Relaxed crystal structures

La5Ir2B6 (R-3m), relaxed in r2SCAN:
{"group": "R-3m", "cell": {"a": 5.558, "c": 26.375}, "sites": [["La", "3a", 0, 0, 0], ["La", "6c", 0, 0, 0.2476], ["La", "6c", 0, 0, 0.419], ["Ir", "6c", 0, 0, 0.1192], ["B", "18g", 0.326, 0, 0.5]]}

LaIrB (P42/mmc), relaxed in r2SCAN:
{"group": "P4_2/mmc", "cell": {"a": 3.953, "c": 7.905}, "sites": [["La", "2e", 0, 0, 0.25], ["Ir", "2b", 0.5, 0.5, 0], ["B", "2c", 0, 0.5, 0]]}

LaIrB (Cmce), relaxed in r2SCAN:
{"group": "Cmce", "cell": {"a": 9.059, "b": 7.127, "c": 7.096}, "sites": [["La", "8d", 0.1806, 0, 0], ["Ir", "8f", 0, 0.1351, 0.3614], ["B", "8f", 0, 0.1617, 0.6583]]}

LaIrB (P21/c), relaxed in r2SCAN:
{"group": "P2_1/c", "cell": {"a": 5.547, "b": 6.886, "c": 7.092, "beta": 121.5}, "sites": [["La", "4e", 0.3462, 0.0626, 0.174], ["Ir", "4e", -0.0704, 0.3673, 0.1062], ["B", "4e", 0.0687, 0.657, 0.1917]]}

La2CoIrB2 (P21), relaxed in r2SCAN:
{"group": "P2_1", "cell": {"a": 5.521, "b": 6.607, "c": 6.927, "beta": 120.85}, "sites": [["La", "2a", 0.35, 0.0629, 0.9153], ["La", "2a", 0.6709, 0.9331, 0.5737], ["Ir", "2a", 0.9226, 0.373, 0.8455], ["Co", "2a", 0.0649, 0.628, 0.6427], ["B", "2a", 0.0717, 0.6659, 0.933], ["B", "2a", 0.9227, 0.3421, 0.544]]}

La2RuIrB2 (P21), relaxed in PBEsol:
{"group": "P2_1", "cell": {"a": 5.448, "b": 6.903, "c": 6.887, "beta": 120.63}, "sites": [["La", "2a", 0.3439, 0.0629, 0.9182], ["La", "2a", 0.6602, 0.9075, 0.576], ["Ir", "2a", 0.9174, 0.3565, 0.8512], ["Ru", "2a", 0.0942, 0.6172, 0.6524], ["B", "2a", 0.0726, 0.6395, 0.9453], ["B", "2a", 0.9262, 0.3403, 0.5495]]}

La2IrB2 (Immm), relaxed in PBEsol:
{"group": "Immm", "cell": {"a": 15.015, "b": 4.152, "c": 3.72}, "sites": [["La", "4f", 0.1276, 0.5, 0], ["Ir", "2a", 0, 0, 0], ["B", "4h", 0, 0.293, 0.5]]}

La2NiIrB2 (P21), relaxed in PBEsol:
{"group": "P2_1", "cell": {"a": 5.423, "b": 6.652, "c": 6.938, "beta": 122.08}, "sites": [["La", "2a", 0.3522, 0.0629, 0.9128], ["La", "2a", 0.6717, 0.9575, 0.5816], ["Ir", "2a", 0.924, 0.3865, 0.8426], ["Ni", "2a", 0.0595, 0.6387, 0.6426], ["B", "2a", 0.0588, 0.6773, 0.9378], ["B", "2a", 0.926, 0.3481, 0.5483]]}

La3IrBe3B2 (P-62m), relaxed in r2SCAN:
{"group": "P-62m", "cell": {"a": 6.515, "c": 4.288}, "sites": [["La", "3g", 0.6725, 0, 0.5], ["Ir", "1a", 0, 0, 0], ["B", "2c", "1/3", "2/3", 0], ["Be", "3f", 0.3662, 0, 0]]}

La2RhIrB2 (P21), relaxed in r2SCAN:
{"group": "P2_1", "cell": {"a": 5.531, "b": 6.861, "c": 7.073, "beta": 121.1}, "sites": [["La", "2a", 0.3524, 0.0629, 0.9223], ["La", "2a", 0.6653, 0.9287, 0.576], ["Ir", "2a", 0.9213, 0.3649, 0.8518], ["Rh", "2a", 0.0716, 0.6281, 0.6444], ["B", "2a", 0.0649, 0.6488, 0.9472], ["B", "2a", 0.9183, 0.3364, 0.5583]]}

LaIrB (P21/c), relaxed in PBEsol:
{"group": "P2_1/c", "cell": {"a": 5.447, "b": 6.853, "c": 7.074, "beta": 121.96}, "sites": [["La", "4e", 0.3456, 0.06, 0.1723], ["Ir", "4e", -0.07, 0.3673, 0.1062], ["B", "4e", 0.0688, 0.6577, 0.1912]]}
